Relaxed point defects in CrSnTe2 (R-3m)

Each is one defect in a periodic cell, named by the atoms that it adds and removes. Nearby atoms may have rearranged, and its site needn't be the most stable one. Unless it was free, the lattice is the bulk crystal's, which may come from another functional.

One interstitial H atom (Cr8HSn8Te16, net moment 31.1 μB), relaxed in r2SCAN+rVV10 with the lattice free:
33
Lattice="-4.1732 -7.1922 -0.0792 -8.4321 0.049 -0.145 20.7652 11.8903 -14.0064" pbc="T T T"
Te 14.199 5.819 -12.892
Te 10.189 5.896 -12.697
Te 12.343 9.522 -12.642
Te 16.48 9.456 -12.633
Sn 6.125 3.748 -10.847
H 7.195 5.346 -10.691
Sn 10.397 3.499 -10.587
Sn 12.41 7.135 -10.602
Sn 8.263 6.942 -10.503
Te 1.991 1.136 -8.743
Te 4.142 4.763 -8.689
Te 6.307 1.17 -8.556
Te 8.575 4.807 -8.307
Cr 4.154 2.349 -7.152
Cr -0.052 2.372 -7.161
Cr -2.041 -1.143 -7.128
Cr 6.284 5.945 -7.065
Te 0.007 -0.01 -5.62
Te 2.078 3.559 -5.587
Te 4.182 -0.005 -5.503
Te 6.259 3.542 -5.513
Sn -4.281 -2.409 -3.711
Sn -0.069 -2.462 -3.643
Sn -2.144 1.194 -3.643
Sn 2.091 1.195 -3.554
Te -8.48 -4.786 -1.766
Te -4.228 -4.8 -1.666
Te -2.155 -1.256 -1.678
Te -6.412 -1.216 -1.731
Cr -6.353 -3.589 -0.177
Cr -4.373 -0.078 -0.213
Cr -0.095 -0.02 -0.058
Cr -2.133 -3.618 -0.049
